Relaxed structures from a DFT study of B substituting for Si at the coincidence interface of B20 CoSi(001) with Ta-terminated WC-type TaN(0001)

They can include metastable forms and reference structures, such as a clean host or a free molecule. Learned potentials proposed many of the starting structures, and made any amorphous part.

A slab (BCo80N63Si79Ta84, net moment 2.2 μB), relaxed in r2SCAN with the first 74 atoms held:
307
Lattice="8.7644 0 0 -4.3822 17.5288 0 0 0 33.45" pbc="T T F"
N 7.292 2.448 13.733
N 1.429 2.474 13.706
N 4.379 2.505 13.719
N -0.018 4.941 13.67
N 2.913 4.954 13.697
N 5.825 4.983 13.695
N -1.473 7.415 13.727
N 1.437 7.44 13.696
N 0.001 9.927 13.716
N 5.828 0.007 13.765
N 4.38 7.473 13.751
N 2.921 9.933 13.775
N 5.842 9.959 13.778
N -1.463 12.439 13.833
N 1.44 12.474 13.785
N 0.008 15.025 13.794
N -1.473 17.503 13.765
N 4.363 17.49 13.776
N 4.381 12.469 13.867
N -2.93 14.991 13.857
N 2.909 14.967 13.851
Ta 2.89 1.722 15.095
Ta 7.297 4.138 15.067
Ta 2.886 6.648 15.109
Ta -1.422 9.074 15.103
Ta 0.023 1.628 15.238
Ta 1.437 4.118 15.25
Ta 4.364 4.226 15.189
Ta 0.008 6.552 15.202
Ta 2.894 11.606 15.223
Ta -1.439 14.159 15.224
Ta -0.01 16.723 15.237
Ta 2.881 16.682 15.194
Ta 5.803 1.726 15.277
Ta 5.821 6.644 15.283
Ta 1.441 9.048 15.258
Ta 4.381 9.159 15.267
Ta 0.008 11.543 15.253
Ta 1.414 14.095 15.29
Ta 5.857 11.592 15.386
Ta 4.412 14.145 15.418
Ta -2.922 16.674 15.365
Co 3.571 2.941 17.19
Co 7.95 3.071 17.195
Co 3.635 7.631 17.232
Co -0.873 7.708 17.216
Si 7.155 0.812 17.318
Si 2.756 5.24 17.264
Si 7.116 5.425 17.272
Si 2.671 0.666 17.35
Si 2.774 9.882 17.358
Si -1.777 9.964 17.398
Co 3.743 12.031 17.443
Co -0.918 12.128 17.419
Co -0.904 16.055 17.429
Co 3.705 16.214 17.409
Si 2.769 14.113 17.507
Si 1.381 12.011 17.594
Si -1.949 14.087 17.613
Si 1.373 16.198 17.593
Si 1.377 7.549 17.685
Si 1.378 2.992 17.815
Si 5.741 3.105 17.772
Co 0.522 5.383 17.993
Co 4.878 5.384 18.036
Si 5.742 7.591 17.963
Co 0.504 9.844 18.002
Co 4.888 0.867 18.053
Co 0.491 0.895 18.177
Co 0.541 14.1 18.211
Si -3.023 16.18 18.212
Co 4.858 9.792 18.264
Si 5.747 11.91 18.281
Co 4.791 14.097 18.467
Ta -0.011 1.605 6.521
Ta 2.911 1.606 6.52
Ta 5.832 1.606 6.52
Ta 1.45 4.12 6.5
Ta 4.372 4.121 6.501
Ta 7.293 4.12 6.5
Ta -0.01 6.638 6.503
Ta 2.912 6.638 6.504
Ta 5.832 6.638 6.506
Ta -1.471 9.15 6.527
Ta 1.452 9.15 6.526
Ta 4.373 9.15 6.531
Ta -0.01 16.633 6.548
Ta -0.01 11.651 6.554
Ta 2.914 11.65 6.557
Ta 5.833 11.65 6.56
Ta -1.471 14.141 6.567
Ta 1.452 14.141 6.565
Ta 4.373 14.141 6.571
Ta -2.932 16.632 6.552
Ta 2.912 16.632 6.551
N 1.449 2.449 7.983
N 4.371 2.449 7.983
N 7.293 2.448 7.983
N -0.011 4.961 7.968
N 2.911 4.962 7.97
N 5.832 4.962 7.97
N -1.471 7.473 7.981
N 1.451 7.473 7.981
N 4.373 7.474 7.984
N -0.009 9.979 8.008
N 2.914 9.98 8.012
N 5.833 9.98 8.014
N -1.471 12.477 8.037
N 1.453 12.477 8.035
N 4.374 12.478 8.042
N -2.932 14.971 8.042
N -0.01 14.971 8.037
N 2.914 14.971 8.04
N -1.472 17.47 8.013
N 1.451 17.47 8.013
N 4.372 17.469 8.015
Ta -0.011 1.618 9.41
Ta 2.91 1.619 9.406
Ta 5.832 1.619 9.409
Ta 1.45 4.126 9.386
Ta 4.371 4.127 9.386
Ta 7.293 4.126 9.384
Ta -0.01 6.635 9.389
Ta 2.912 6.636 9.391
Ta 5.832 6.636 9.394
Ta -1.47 9.142 9.415
Ta 1.452 9.142 9.415
Ta 4.373 9.143 9.423
Ta -0.009 11.644 9.447
Ta -2.932 16.642 9.449
Ta -0.01 16.644 9.44
Ta 2.912 16.643 9.445
Ta 2.914 11.645 9.453
Ta 5.834 11.645 9.458
Ta -1.471 14.144 9.465
Ta 1.452 14.144 9.461
Ta 4.374 14.143 9.473
N 7.291 2.449 10.849
N 1.445 2.458 10.848
N 4.374 2.459 10.848
N -0.008 4.959 10.83
N 2.909 4.96 10.833
N 5.829 4.967 10.833
N -1.473 7.462 10.847
N 1.449 7.468 10.844
N 4.375 7.471 10.854
N -0.005 9.97 10.874
N 2.915 9.971 10.885
N 5.831 9.977 10.888
N -1.473 12.474 10.919
N 1.454 12.477 10.909
N 4.378 12.478 10.93
N -2.933 14.976 10.931
N -0.009 14.978 10.913
N 2.916 14.972 10.923
N -1.475 17.475 10.885
N 1.45 17.483 10.885
N 4.374 17.475 10.892
Ta -0.015 1.62 12.31
Ta 2.909 1.627 12.287
Ta 5.83 1.63 12.315
Ta 1.448 4.129 12.283
Ta 4.371 4.137 12.278
Ta 7.288 4.126 12.26
Ta -0.012 6.624 12.279
Ta 2.912 6.63 12.274
Ta 5.829 6.634 12.3
Ta -1.472 9.128 12.297
Ta 1.456 9.131 12.315
Ta 4.377 9.137 12.333
Ta -0.007 11.636 12.345
Ta 2.91 16.648 12.345
Ta -0.01 16.66 12.341
Ta 2.917 11.637 12.357
Ta 5.835 11.64 12.387
Ta -1.467 14.144 12.376
Ta 1.453 14.145 12.37
Ta 4.375 14.142 12.411
Ta -2.934 16.648 12.371
Co 2.655 4.356 19.347
Co 7.029 4.381 19.321
Si 3.553 2.199 19.438
Si 7.913 2.227 19.433
Si 3.535 6.641 19.415
Si -0.823 6.658 19.4
Co -1.703 8.826 19.435
Co 2.613 8.779 19.385
Co 2.62 17.487 19.428
Si -0.798 11.048 19.54
Co -1.683 17.502 19.517
Si 3.515 11.028 19.579
Co 2.604 13.117 19.56
Si -0.816 15.349 19.621
Si 3.488 15.406 19.644
Co -1.707 13.162 19.66
Si 0.517 4.42 20.175
Si 4.904 4.428 20.193
Si 0.514 8.827 20.222
Si 0.512 0.046 20.336
Si 4.909 0.029 20.289
Co 1.411 2.177 20.326
Co 5.785 2.166 20.296
Co 1.402 6.555 20.293
Co 5.797 6.572 20.283
Si 4.907 8.814 20.31
Co 1.404 10.929 20.434
Si 0.517 13.176 20.384
Co 5.793 10.945 20.455
Si 4.898 13.181 20.488
Co -2.974 15.341 20.507
Co 1.385 15.306 20.482
Co 3.607 3.119 21.58
Co 7.965 3.12 21.563
Si 2.718 5.243 21.618
Si 7.097 5.249 21.612
Co -0.775 7.483 21.576
Co 3.59 7.477 21.587
Si 2.716 0.884 21.702
Si 7.078 0.881 21.69
Si -1.644 9.62 21.711
Si 2.712 9.601 21.714
Co -0.774 11.85 21.734
Co 3.562 11.855 21.727
Co -0.763 16.273 21.727
Co 3.564 16.284 21.719
Si -1.66 14.019 21.816
Si 2.693 14.007 21.803
Si 1.34 3.067 22.449
Si 5.728 3.064 22.452
Co 0.473 5.298 22.49
Co 4.856 5.299 22.5
Si 1.356 7.432 22.463
Si 5.739 7.431 22.461
Co 0.464 0.928 22.563
Co 4.853 0.924 22.573
Co 0.476 9.658 22.581
Co 4.85 9.668 22.582
Si 1.342 11.801 22.591
Si 5.733 11.8 22.59
Co 4.837 14.062 22.638
Si -3.058 16.223 22.579
Si 1.338 16.213 22.59
Co 0.472 14.063 22.657
Co 2.658 4.371 23.778
Co 7.042 4.373 23.778
Co -1.712 8.73 23.833
Co 2.664 8.735 23.846
Co 2.661 0 23.858
Co 7.035 0.009 23.874
Si 3.547 2.249 23.884
Si 7.925 2.248 23.88
Si -0.823 6.6 23.862
Si 3.556 6.606 23.877
Co -1.73 13.127 23.913
Co 2.639 13.129 23.925
Si -0.828 10.976 23.965
Si 3.542 10.971 23.98
Si -0.84 15.374 23.986
Si 3.527 15.387 23.974
Si 0.518 0.066 24.743
Co 1.414 2.213 24.706
Co 5.795 2.213 24.711
Si 0.534 4.434 24.675
Si 4.919 4.435 24.676
Co 1.424 6.571 24.698
Co 5.803 6.577 24.693
Si 0.547 8.798 24.729
Si 4.929 8.801 24.706
Si 4.874 13.224 24.73
Si 4.907 0.06 24.753
Co 1.405 10.954 24.805
Co 5.797 10.998 24.826
Si 0.51 13.173 24.81
Co 1.406 15.344 24.809
Co -2.981 15.372 24.775
Co 7.937 3.148 25.977
Co 3.556 3.152 25.977
Co -0.807 7.478 25.982
Co 3.576 7.518 25.998
Co -0.888 11.863 26.081
Co 3.635 11.88 26.088
Co -0.839 16.295 26.062
Co 3.541 16.296 26.064
Si 7.064 5.272 26.245
Si -1.657 9.591 26.211
Si 2.676 0.927 26.282
Si 7.059 0.923 26.283
Si 2.683 5.285 26.256
Si 2.692 9.653 26.326
Si -1.718 14.015 26.32
Si 2.67 14.029 26.374
B 5.659 12.189 26.477
Co 0.496 5.33 26.817
Co 4.878 5.341 26.811
Co 4.914 9.767 26.819
Co 4.878 14.062 26.831
Co 0.491 0.979 26.855
Co 4.87 0.983 26.86
Si 1.317 3.143 26.865
Si 5.697 3.148 26.87
Si 1.332 7.48 26.887
Si 5.717 7.495 26.869
Co 0.501 9.689 26.895
Co 0.472 14.092 26.918
Si -3.079 16.286 26.914
Si 1.298 16.291 26.947
Si 1.307 11.879 26.956

A slab (BCo80N63Si79Ta84, net moment 0.2 μB), relaxed in r2SCAN with the first 74 atoms held:
307
Lattice="8.7644 0 0 -4.3822 17.5288 0 0 0 33.45" pbc="T T F"
N 7.292 2.448 13.733
N 1.429 2.474 13.706
N 4.379 2.505 13.719
N -0.018 4.941 13.67
N 2.913 4.954 13.697
N 5.825 4.983 13.695
N -1.473 7.415 13.727
N 1.437 7.44 13.696
N 0.001 9.927 13.716
N 5.828 0.007 13.765
N 4.38 7.473 13.751
N 2.921 9.933 13.775
N 5.842 9.959 13.778
N -1.463 12.439 13.833
N 1.44 12.474 13.785
N 0.008 15.025 13.794
N -1.473 17.503 13.765
N 4.363 17.49 13.776
N 4.381 12.469 13.867
N -2.93 14.991 13.857
N 2.909 14.967 13.851
Ta 2.89 1.722 15.095
Ta 7.297 4.138 15.067
Ta 2.886 6.648 15.109
Ta -1.422 9.074 15.103
Ta 0.023 1.628 15.238
Ta 1.437 4.118 15.25
Ta 4.364 4.226 15.189
Ta 0.008 6.552 15.202
Ta 2.894 11.606 15.223
Ta -1.439 14.159 15.224
Ta -0.01 16.723 15.237
Ta 2.881 16.682 15.194
Ta 5.803 1.726 15.277
Ta 5.821 6.644 15.283
Ta 1.441 9.048 15.258
Ta 4.381 9.159 15.267
Ta 0.008 11.543 15.253
Ta 1.414 14.095 15.29
Ta 5.857 11.592 15.386
Ta 4.412 14.145 15.418
Ta -2.922 16.674 15.365
Co 3.571 2.941 17.19
Co 7.95 3.071 17.195
Co 3.635 7.631 17.232
Co -0.873 7.708 17.216
Si 7.155 0.812 17.318
Si 2.756 5.24 17.264
Si 7.116 5.425 17.272
Si 2.671 0.666 17.35
Si 2.774 9.882 17.358
Si -1.777 9.964 17.398
Co 3.743 12.031 17.443
Co -0.918 12.128 17.419
Co -0.904 16.055 17.429
Co 3.705 16.214 17.409
Si 2.769 14.113 17.507
Si 1.381 12.011 17.594
Si -1.949 14.087 17.613
Si 1.373 16.198 17.593
Si 1.377 7.549 17.685
Si 1.378 2.992 17.815
Si 5.741 3.105 17.772
Co 0.522 5.383 17.993
Co 4.878 5.384 18.036
Si 5.742 7.591 17.963
Co 0.504 9.844 18.002
Co 4.888 0.867 18.053
Co 0.491 0.895 18.177
Co 0.541 14.1 18.211
Si -3.023 16.18 18.212
Co 4.858 9.792 18.264
Si 5.747 11.91 18.281
Co 4.791 14.097 18.467
Ta -0.011 1.605 6.521
Ta 2.911 1.606 6.519
Ta 5.832 1.606 6.52
Ta 1.45 4.12 6.5
Ta 4.372 4.12 6.501
Ta 7.293 4.12 6.5
Ta -0.01 6.638 6.503
Ta 2.912 6.638 6.505
Ta 5.832 6.639 6.506
Ta 1.452 9.15 6.526
Ta -1.471 9.15 6.527
Ta 4.373 9.15 6.531
Ta -0.01 16.633 6.549
Ta -0.009 11.65 6.553
Ta 2.914 11.65 6.557
Ta 5.833 11.65 6.559
Ta -1.471 14.141 6.567
Ta 1.452 14.141 6.565
Ta 4.373 14.141 6.571
Ta -2.932 16.632 6.553
Ta 2.912 16.632 6.551
N 1.449 2.449 7.983
N 4.372 2.449 7.983
N 7.293 2.448 7.983
N -0.011 4.961 7.968
N 2.911 4.962 7.969
N 5.832 4.962 7.97
N -1.471 7.473 7.981
N 1.451 7.473 7.98
N 4.373 7.474 7.984
N -0.009 9.979 8.008
N 2.914 9.98 8.012
N 5.833 9.98 8.014
N -1.471 12.477 8.037
N 1.453 12.477 8.035
N 4.374 12.478 8.041
N -2.932 14.971 8.042
N -0.01 14.971 8.037
N 2.914 14.971 8.04
N -1.472 17.47 8.013
N 1.451 17.47 8.013
N 4.372 17.469 8.015
Ta -0.011 1.618 9.41
Ta 2.91 1.619 9.406
Ta 5.832 1.619 9.409
Ta 1.45 4.126 9.386
Ta 4.371 4.127 9.386
Ta 7.293 4.126 9.384
Ta -0.01 6.635 9.389
Ta 2.912 6.636 9.391
Ta 5.832 6.636 9.394
Ta -1.47 9.142 9.415
Ta 1.452 9.142 9.416
Ta 4.373 9.143 9.423
Ta -0.009 11.644 9.446
Ta -2.932 16.642 9.449
Ta -0.01 16.644 9.441
Ta 2.912 16.643 9.445
Ta 2.914 11.645 9.453
Ta 5.834 11.645 9.458
Ta -1.471 14.144 9.464
Ta 1.452 14.144 9.46
Ta 4.374 14.143 9.473
N 7.291 2.449 10.849
N 1.445 2.458 10.848
N 4.374 2.459 10.848
N -0.008 4.959 10.83
N 2.909 4.96 10.833
N 5.829 4.967 10.833
N -1.474 7.462 10.847
N 1.449 7.468 10.844
N 4.375 7.471 10.854
N -0.005 9.97 10.874
N 2.915 9.971 10.885
N 5.831 9.977 10.888
N -1.473 12.474 10.918
N 1.454 12.477 10.909
N 4.378 12.478 10.93
N -2.933 14.976 10.931
N -0.009 14.978 10.913
N 2.916 14.972 10.923
N -1.475 17.476 10.885
N 1.45 17.483 10.885
N 4.374 17.475 10.892
Ta -0.015 1.62 12.31
Ta 2.909 1.627 12.287
Ta 5.83 1.631 12.315
Ta 1.448 4.129 12.283
Ta 4.371 4.137 12.278
Ta 7.288 4.126 12.259
Ta -0.012 6.624 12.279
Ta 2.912 6.63 12.274
Ta 5.829 6.634 12.3
Ta -1.472 9.128 12.297
Ta 1.456 9.131 12.315
Ta 4.377 9.137 12.333
Ta -0.007 11.636 12.345
Ta 2.91 16.648 12.345
Ta -0.01 16.66 12.341
Ta 2.917 11.637 12.357
Ta 5.835 11.64 12.387
Ta -1.467 14.144 12.375
Ta 1.453 14.145 12.37
Ta 4.375 14.142 12.411
Ta -2.934 16.648 12.371
Co 2.654 4.356 19.346
Co 7.026 4.377 19.322
Si 3.554 2.197 19.44
Si 7.908 2.222 19.435
Si 3.535 6.639 19.416
Si -0.828 6.655 19.399
Co -1.704 8.825 19.434
Co 2.612 8.777 19.385
Co 2.62 17.486 19.43
Si -0.8 11.049 19.538
Co -1.684 17.505 19.517
Si 3.517 11.028 19.58
Co 2.61 13.117 19.559
Si -0.813 15.352 19.62
Si 3.49 15.408 19.645
Co -1.706 13.165 19.658
Si 0.513 4.413 20.173
Si 4.901 4.421 20.193
Si 0.511 8.825 20.217
Si 0.511 0.047 20.339
Si 4.909 0.027 20.291
Co 1.412 2.176 20.325
Co 5.782 2.154 20.307
Co 1.396 6.55 20.295
Co 5.794 6.569 20.285
Si 4.909 8.812 20.31
Co 1.401 10.927 20.431
Si 0.521 13.178 20.37
Co 5.797 10.949 20.456
Si 4.9 13.184 20.493
Co -2.97 15.339 20.508
Co 1.388 15.305 20.487
Co 3.608 3.11 21.585
Co 7.959 3.114 21.561
Si 2.715 5.236 21.616
Si 7.091 5.241 21.612
Co -0.772 7.482 21.579
Co 3.586 7.476 21.587
Si 2.724 0.888 21.708
Si 7.064 0.873 21.711
Si -1.645 9.622 21.704
Si 2.711 9.598 21.711
Co -0.767 11.867 21.734
Co 3.563 11.853 21.727
Co -0.764 16.285 21.726
Co 3.56 16.288 21.723
Si -1.664 14.021 21.816
Si 2.706 14.011 21.796
Si 1.333 3.062 22.445
Si 5.721 3.048 22.455
Co 0.466 5.299 22.488
Co 4.849 5.29 22.498
Si 1.353 7.429 22.464
Si 5.729 7.419 22.462
Co 0.455 0.927 22.562
Co 0.471 9.657 22.577
Co 4.855 9.66 22.585
Si 1.347 11.797 22.583
Si 5.732 11.804 22.588
Si -3.059 16.226 22.576
Si 1.33 16.217 22.597
Co 4.851 0.887 22.65
Co 0.473 14.052 22.662
Co 4.843 14.056 22.66
Co 2.658 0.003 23.844
Co 2.651 4.36 23.77
Co 7.033 4.366 23.778
Co -1.725 8.721 23.815
Co 2.657 8.73 23.844
Co 6.962 0.01 23.913
Si 3.539 2.221 23.901
Si 7.913 2.239 23.874
Si -0.83 6.594 23.873
Si 3.548 6.598 23.871
Co -1.719 13.127 23.915
Co 2.646 13.126 23.915
Si -0.824 10.974 23.962
Si 3.548 10.965 23.968
Si -0.823 15.411 23.955
Si 3.541 15.397 23.966
Si 0.51 0.072 24.728
Co 1.399 2.216 24.699
Co 5.781 2.177 24.683
Si 0.526 4.43 24.672
Si 4.913 4.428 24.668
Co 1.413 6.568 24.696
Co 5.795 6.573 24.696
Si 0.539 8.794 24.724
Si 4.921 8.794 24.728
B 5.007 0.121 24.755
Co 5.809 10.939 24.771
Co 1.412 10.955 24.791
Si 0.531 13.193 24.799
Si 4.919 13.192 24.79
Co 1.426 15.34 24.774
Co -2.963 15.369 24.775
Co -0.754 16.378 25.949
Co 7.923 3.143 25.968
Co 3.547 3.152 25.963
Co -0.828 7.501 25.985
Co 3.557 7.494 25.991
Co 3.563 16.295 26.042
Co -0.828 11.887 26.065
Co 3.562 11.887 26.061
Si 2.672 0.926 26.243
Si 7.069 0.915 26.245
Si 7.055 5.274 26.24
Si 2.671 5.278 26.251
Si -1.696 9.636 26.305
Si 2.689 9.633 26.292
Si 2.698 14.05 26.322
Si -1.671 14.093 26.301
Co 4.874 0.964 26.706
Co 0.492 0.983 26.847
Si 5.686 3.129 26.84
Co 0.482 5.331 26.812
Co 4.87 5.326 26.809
Si 1.327 16.347 26.844
Si 1.309 3.142 26.863
Si 1.317 7.485 26.878
Si 5.698 7.484 26.883
Co 0.498 9.7 26.867
Co 4.882 9.693 26.876
Si 1.323 11.909 26.941
Si 5.7 11.884 26.939
Co 0.505 14.141 26.886
Co 4.903 14.127 26.901
Si -3.029 16.32 26.899

A slab (BCo80N63Si79Ta84, net moment 1 μB), relaxed in r2SCAN with the first 74 atoms held:
307
Lattice="8.7644 0 0 -4.3822 17.5288 0 0 0 33.45" pbc="T T F"
N 7.292 2.448 13.733
N 1.429 2.474 13.706
N 4.379 2.505 13.719
N -0.018 4.941 13.67
N 2.913 4.954 13.697
N 5.825 4.983 13.695
N -1.473 7.415 13.727
N 1.437 7.44 13.696
N 0.001 9.927 13.716
N 5.828 0.007 13.765
N 4.38 7.473 13.751
N 2.921 9.933 13.775
N 5.842 9.959 13.778
N -1.463 12.439 13.833
N 1.44 12.474 13.785
N 0.008 15.025 13.794
N -1.473 17.503 13.765
N 4.363 17.49 13.776
N 4.381 12.469 13.867
N -2.93 14.991 13.857
N 2.909 14.967 13.851
Ta 2.89 1.722 15.095
Ta 7.297 4.138 15.067
Ta 2.886 6.648 15.109
Ta -1.422 9.074 15.103
Ta 0.023 1.628 15.238
Ta 1.437 4.118 15.25
Ta 4.364 4.226 15.189
Ta 0.008 6.552 15.202
Ta 2.894 11.606 15.223
Ta -1.439 14.159 15.224
Ta -0.01 16.723 15.237
Ta 2.881 16.682 15.194
Ta 5.803 1.726 15.277
Ta 5.821 6.644 15.283
Ta 1.441 9.048 15.258
Ta 4.381 9.159 15.267
Ta 0.008 11.543 15.253
Ta 1.414 14.095 15.29
Ta 5.857 11.592 15.386
Ta 4.412 14.145 15.418
Ta -2.922 16.674 15.365
Co 3.571 2.941 17.19
Co 7.95 3.071 17.195
Co 3.635 7.631 17.232
Co -0.873 7.708 17.216
Si 7.155 0.812 17.318
Si 2.756 5.24 17.264
Si 7.116 5.425 17.272
Si 2.671 0.666 17.35
Si 2.774 9.882 17.358
Si -1.777 9.964 17.398
Co 3.743 12.031 17.443
Co -0.918 12.128 17.419
Co -0.904 16.055 17.429
Co 3.705 16.214 17.409
Si 2.769 14.113 17.507
Si 1.381 12.011 17.594
Si -1.949 14.087 17.613
Si 1.373 16.198 17.593
Si 1.377 7.549 17.685
Si 1.378 2.992 17.815
Si 5.741 3.105 17.772
Co 0.522 5.383 17.993
Co 4.878 5.384 18.036
Si 5.742 7.591 17.963
Co 0.504 9.844 18.002
Co 4.888 0.867 18.053
Co 0.491 0.895 18.177
Co 0.541 14.1 18.211
Si -3.023 16.18 18.212
Co 4.858 9.792 18.264
Si 5.747 11.91 18.281
Co 4.791 14.097 18.467
Ta -0.011 1.605 6.521
Ta 2.911 1.606 6.519
Ta 5.832 1.606 6.52
Ta 1.45 4.12 6.5
Ta 4.372 4.12 6.501
Ta 7.293 4.12 6.5
Ta -0.01 6.638 6.503
Ta 2.912 6.638 6.505
Ta 5.832 6.639 6.506
Ta 1.452 9.15 6.526
Ta -1.471 9.15 6.527
Ta 4.373 9.15 6.531
Ta -0.01 16.633 6.549
Ta -0.009 11.65 6.553
Ta 2.914 11.65 6.557
Ta 5.833 11.65 6.559
Ta -1.471 14.141 6.567
Ta 1.452 14.141 6.565
Ta 4.373 14.141 6.571
Ta -2.932 16.632 6.553
Ta 2.912 16.632 6.551
N 1.449 2.449 7.983
N 4.372 2.449 7.983
N 7.293 2.448 7.983
N -0.011 4.961 7.968
N 2.911 4.962 7.969
N 5.832 4.963 7.97
N -1.471 7.473 7.981
N 1.451 7.473 7.98
N 4.373 7.474 7.984
N -0.009 9.979 8.008
N 2.914 9.98 8.012
N 5.833 9.98 8.014
N -1.471 12.477 8.037
N 1.453 12.477 8.035
N 4.374 12.478 8.041
N -2.932 14.971 8.042
N -0.01 14.971 8.037
N 2.914 14.971 8.04
N -1.472 17.47 8.013
N 1.451 17.47 8.013
N 4.372 17.469 8.015
Ta -0.011 1.618 9.41
Ta 2.91 1.619 9.406
Ta 5.832 1.619 9.409
Ta 1.45 4.126 9.386
Ta 4.371 4.127 9.386
Ta 7.293 4.126 9.384
Ta -0.01 6.635 9.389
Ta 2.912 6.636 9.391
Ta 5.832 6.636 9.394
Ta -1.47 9.142 9.415
Ta 1.452 9.142 9.416
Ta 4.373 9.143 9.423
Ta -0.009 11.644 9.446
Ta -2.932 16.642 9.449
Ta -0.01 16.644 9.441
Ta 2.912 16.643 9.445
Ta 2.914 11.645 9.453
Ta 5.834 11.645 9.458
Ta -1.471 14.144 9.465
Ta 1.452 14.144 9.46
Ta 4.374 14.143 9.473
N 7.291 2.449 10.849
N 1.445 2.458 10.848
N 4.374 2.459 10.848
N -0.008 4.959 10.83
N 2.909 4.96 10.833
N 5.829 4.967 10.833
N -1.474 7.462 10.847
N 1.449 7.468 10.844
N 4.375 7.471 10.854
N -0.005 9.97 10.874
N 2.915 9.971 10.885
N 5.831 9.977 10.888
N -1.473 12.474 10.918
N 1.453 12.477 10.909
N 4.378 12.478 10.93
N -2.933 14.976 10.931
N -0.009 14.978 10.913
N 2.916 14.972 10.923
N -1.475 17.476 10.885
N 1.45 17.483 10.885
N 4.374 17.475 10.892
Ta -0.015 1.62 12.31
Ta 2.909 1.627 12.287
Ta 5.83 1.631 12.315
Ta 1.448 4.129 12.283
Ta 4.371 4.137 12.278
Ta 7.288 4.126 12.259
Ta -0.012 6.624 12.279
Ta 2.912 6.63 12.274
Ta 5.829 6.634 12.3
Ta -1.472 9.128 12.297
Ta 1.456 9.131 12.315
Ta 4.377 9.137 12.333
Ta -0.007 11.636 12.345
Ta 2.91 16.648 12.345
Ta -0.01 16.66 12.341
Ta 2.917 11.637 12.357
Ta 5.835 11.64 12.387
Ta -1.467 14.144 12.375
Ta 1.453 14.145 12.37
Ta 4.375 14.142 12.411
Ta -2.934 16.648 12.371
Co 2.651 4.348 19.349
Co 7.028 4.384 19.323
Si 3.558 2.2 19.441
Si 7.905 2.227 19.427
Si 3.529 6.635 19.417
Si -0.821 6.659 19.403
Co -1.703 8.825 19.431
Co 2.611 8.777 19.385
Co 2.619 17.485 19.426
Si -0.8 11.048 19.539
Co -1.686 17.51 19.516
Si 3.515 11.026 19.581
Co 2.608 13.115 19.56
Si -0.813 15.352 19.623
Si 3.488 15.404 19.642
Co -1.705 13.164 19.66
Si 0.516 4.428 20.174
Si 4.902 4.429 20.197
Si 0.511 8.817 20.219
Si 0.508 0.038 20.331
Si 4.908 0.029 20.288
Co 1.399 2.173 20.338
Co 5.791 2.171 20.297
Co 1.399 6.544 20.304
Co 5.796 6.572 20.283
Si 4.908 8.81 20.309
Co 1.399 10.924 20.433
Si 0.52 13.178 20.377
Co 5.795 10.947 20.454
Si 4.9 13.182 20.494
Co -2.973 15.336 20.507
Co 1.39 15.304 20.481
Co -0.779 3.136 21.564
Co 3.59 3.122 21.578
Si 2.696 5.234 21.644
Si 7.106 5.26 21.617
Co -0.776 7.48 21.59
Co 3.586 7.474 21.585
Si 2.717 0.884 21.701
Si 7.074 0.878 21.684
Si -1.646 9.618 21.702
Si 2.709 9.595 21.712
Co -0.769 11.861 21.734
Co 3.561 11.851 21.727
Co -0.769 16.273 21.728
Co 3.57 16.281 21.716
Si -1.659 14.021 21.82
Si 2.706 14.009 21.8
Si 5.716 3.069 22.444
Co 0.462 0.931 22.546
Si 1.337 3.069 22.474
Co 4.845 5.298 22.495
Si 1.345 7.411 22.464
Si 5.73 7.421 22.461
Co 4.852 0.929 22.562
Co 0.461 5.255 22.579
Co 0.47 9.656 22.574
Co 4.851 9.661 22.586
Si 1.344 11.8 22.583
Si 5.733 11.803 22.588
Si -3.054 16.219 22.579
Si 1.342 16.22 22.577
Co 0.478 14.061 22.669
Co 4.844 14.054 22.664
Co 7.037 4.368 23.749
Co 2.587 4.378 23.83
Co -1.728 8.718 23.814
Co 2.648 8.72 23.841
Co 2.659 0.006 23.856
Co 7.044 0.016 23.86
Si 3.543 2.262 23.871
Si 7.95 2.274 23.858
Si -0.833 6.567 23.895
Si 3.539 6.591 23.865
Co -1.725 13.126 23.926
Co 2.642 13.127 23.922
Si -0.83 10.971 23.959
Si 3.542 10.964 23.967
Si -0.841 15.388 23.978
Si 3.545 15.392 23.978
Si 0.525 0.082 24.734
Si 4.916 0.082 24.74
Co 1.419 2.225 24.692
Co 5.807 2.23 24.689
B 0.648 4.448 24.699
Si 4.907 4.438 24.66
Co 1.401 6.527 24.668
Co 5.789 6.574 24.691
Si 0.534 8.789 24.714
Si 4.916 8.791 24.725
Co 5.803 10.935 24.771
Co 1.406 10.951 24.787
Si 0.528 13.19 24.804
Si 4.909 13.187 24.794
Co -2.972 15.367 24.792
Co 1.418 15.354 24.789
Co -0.754 3.225 25.869
Co 3.574 3.146 25.963
Co -0.829 7.501 25.973
Co 3.549 7.488 25.98
Co -0.834 11.877 26.066
Co 3.551 11.881 26.063
Co -0.822 16.315 26.051
Co 3.549 16.318 26.055
Si 7.085 0.975 26.247
Si 2.691 5.266 26.206
Si 7.059 5.279 26.213
Si 2.696 0.941 26.26
Si -1.705 9.629 26.304
Si 2.682 9.625 26.286
Si -1.695 14.053 26.324
Si 2.682 14.051 26.336
Co 0.496 5.316 26.678
Co 0.505 1.018 26.827
Co 4.9 1.003 26.847
Si 1.331 3.187 26.78
Si 5.739 3.164 26.838
Co 4.879 5.333 26.809
Si 1.313 7.471 26.849
Si 5.697 7.484 26.884
Co 0.492 9.688 26.861
Co 4.871 9.687 26.876
Si 1.318 11.89 26.94
Si 5.688 11.877 26.942
Co 0.492 14.117 26.91
Co 4.879 14.121 26.904
Si -3.069 16.324 26.922
Si 1.319 16.313 26.932
